Relaxed surfaces of Sc3Rh4Ga (R-3m)

Miller indices refer to the conventional cell with roughly a = 4.5 Å, c = 22.0 Å. A slab's termination, or an adsorbate's site, needn't be the most stable one. Unless it was free, the lattice is the bulk crystal's, which may come from another functional.

A (11-20) slab (4 Ga, 16 Rh and 12 Sc atoms), relaxed in r2SCAN:
32
Lattice="7.7189 0 0 -2.5745 7.2794 0 0 0 21.5868" pbc="T T F"
Sc 0 0 7.349
Sc 4.997 1.858 7.378
Sc 0.147 5.421 7.378
Ga 2.572 3.64 7.454
Rh 2.526 0.937 7.601
Rh 0.073 2.704 7.592
Rh 5.071 4.576 7.592
Rh 2.619 6.342 7.601
Ga 3.859 0 9.635
Rh 6.375 0.907 9.613
Rh -1.23 6.372 9.613
Sc 1.354 1.855 9.691
Rh 3.859 2.716 9.702
Sc -1.287 3.64 9.677
Rh 1.286 4.564 9.702
Sc 3.791 5.425 9.691
Sc 0 0 11.909
Rh 2.573 0.924 11.885
Sc 5.078 1.785 11.896
Sc 0.066 5.494 11.896
Rh 2.572 6.355 11.885
Rh 0.057 2.732 11.974
Ga 2.572 3.64 11.952
Rh 5.087 4.547 11.974
Rh 6.358 0.936 13.995
Rh 3.906 2.702 13.986
Rh 1.239 4.577 13.986
Rh -1.214 6.344 13.995
Ga 3.859 0 14.132
Sc 1.434 1.781 14.209
Sc -1.287 3.64 14.238
Sc 3.71 5.498 14.209

A (11-20) slab with O added as an adsorbate (4 Ga, 1 O, 16 Rh and 12 Sc atoms), relaxed in r2SCAN with the first 16 atoms held:
33
Lattice="7.7189 0 0 -2.5745 7.2794 0 0 0 21.5868" pbc="T T F"
Sc 0 0 6.099
Sc 4.997 1.858 6.128
Sc 0.147 5.421 6.128
Ga 2.572 3.64 6.204
Rh 0.073 2.704 6.342
Rh 5.071 4.576 6.342
Rh 2.526 0.937 6.351
Rh 2.619 6.342 6.351
Ga 3.859 0 8.385
Rh 6.375 0.907 8.363
Sc 1.354 1.855 8.441
Sc -1.287 3.64 8.427
Sc 3.791 5.425 8.441
Rh -1.23 6.372 8.363
Rh 3.859 2.716 8.452
Rh 1.286 4.564 8.452
Rh 2.588 0.918 10.619
Sc 5.104 1.803 10.635
Rh 2.592 6.359 10.624
Sc 0.008 0.002 10.67
Rh 0.052 2.749 10.718
Ga 2.579 3.649 10.673
Rh 5.096 4.556 10.702
Sc 0.067 5.491 10.655
Rh 6.361 0.968 12.725
Rh 3.857 2.678 12.676
Rh 1.311 4.617 12.698
Ga 3.913 0.032 12.815
Rh -1.115 6.546 12.756
Sc 1.429 1.844 12.952
Sc 6.378 3.721 13.124
Sc 3.846 5.528 13.127
O 5.532 5.217 14.045
